Relaxed structures: P-3m1 CaMg2As2(10-11) on P-3m1 CaCd2As2(10-11)

1 cell of CaMg2As2(10-11) on 1 of CaCd2As2(10-11), with [1-210] along [1-210]; the film is strained by +1.4% and +0.9% in the plane and −0.4% along its normal. The learned potential PET-MAD placed the film on the substrate, for up to three pairs of terminations. DFT then relaxed up to 6 Å on each side of the interface, with the rest of the substrate held and the rest of the film rigid, and the same atoms of each slab alone.

The interface (26 As, 13 Ca, 14 Cd and 12 Mg atoms), relaxed in r2SCAN+rVV10:
65
Lattice="4.3977 0 0 -2.1988 8.1054 0 0 0 56" pbc="T T F"
Cd -0.003 2.01 7.425
As 2.195 3.463 7.567
Ca -0.007 5.504 8.055
As 2.191 7.563 8.185
Cd 2.193 0.717 9.097
Cd 2.199 3.739 10.249
As -0.002 5.152 11.014
Ca 2.196 7.258 11.312
As 2.197 1.271 11.693
Cd 0 2.667 12.33
Cd 0 5.543 13.675
As 2.199 6.967 14.355
Ca 2.199 0.947 14.683
As 0 3.033 15.011
Cd 2.199 4.457 15.691
Cd 2.199 7.333 17.037
As 2.199 0.652 17.717
Ca 0 2.737 18.045
As 2.199 4.822 18.373
Cd 0 6.246 19.053
Cd 2.199 1.017 20.399
As 0 2.441 21.079
Ca 2.199 4.526 21.407
As 0 6.612 21.735
Cd 2.199 8.036 22.415
Cd 0 2.806 23.761
As 2.201 4.216 24.437
Ca 0.001 6.302 24.765
As -0.001 0.285 25.078
Cd 2.199 1.697 25.736
Cd 2.202 4.615 27.095
As 0.004 6.009 27.808
Ca 0.003 0.001 28.088
As 2.2 2.075 28.4
Cd 0.002 3.489 29.067
Mg 0.004 6.371 30.418
As 2.204 7.682 31.122
Ca 2.203 1.775 31.398
As 0.002 3.953 31.718
Mg 2.202 5.272 32.389
Mg 0.005 0.04 33.715
As 2.205 1.348 34.429
Ca 0.004 3.528 34.714
As 2.202 5.712 34.985
Mg 0.004 7.023 35.685
Mg 2.202 1.814 37.025
As 0.003 3.131 37.734
Ca 2.202 5.302 38.006
As 0.004 7.477 38.282
Mg 0.004 0.689 38.991
Mg 0.003 3.585 40.33
As 2.202 4.902 41.039
Ca 0.003 7.074 41.312
As 0.004 1.143 41.587
Mg 2.203 2.461 42.297
Mg 2.202 5.357 43.636
As 0.003 6.666 44.308
Ca 0.007 0.727 44.619
As 2.202 2.931 44.901
Mg 0.005 4.262 45.605
Mg 0.008 7.187 46.883
As 0.008 0.338 47.683
Ca 2.211 2.453 47.857
As 0.006 4.674 48.219
Mg 2.204 5.995 48.612

The strained slab of P-3m1 CaMg2As2(10-11) alone (12 As, 6 Ca and 12 Mg atoms), relaxed in r2SCAN+rVV10:
30
Lattice="4.3977 0 0 -2.1988 8.1054 0 0 0 32" pbc="T T F"
Mg 0.007 6.398 7.037
As 2.206 7.724 7.422
Ca 2.204 1.831 7.827
As 0.005 3.947 7.955
Mg 2.204 5.206 8.761
Mg 0.008 0.021 10.046
As 2.207 1.35 10.768
Ca 0.007 3.551 11.037
As 2.205 5.722 11.342
Mg 0.007 7.029 12.029
Mg 2.206 1.82 13.368
As 0.007 3.137 14.077
Ca 2.206 5.309 14.349
As 0.007 7.483 14.625
Mg 0.007 0.696 15.334
Mg 0.007 3.592 16.674
As 2.205 4.909 17.383
Ca 0.007 7.08 17.655
As 0.007 1.149 17.93
Mg 2.206 2.467 18.64
Mg 2.206 5.364 19.979
As 0.006 6.673 20.651
Ca 0.01 0.734 20.962
As 2.205 2.938 21.244
Mg 0.008 4.268 21.949
Mg 0.012 7.194 23.226
As 0.011 0.344 24.026
Ca 2.214 2.46 24.2
As 0.009 4.68 24.562
Mg 2.208 6.001 24.956
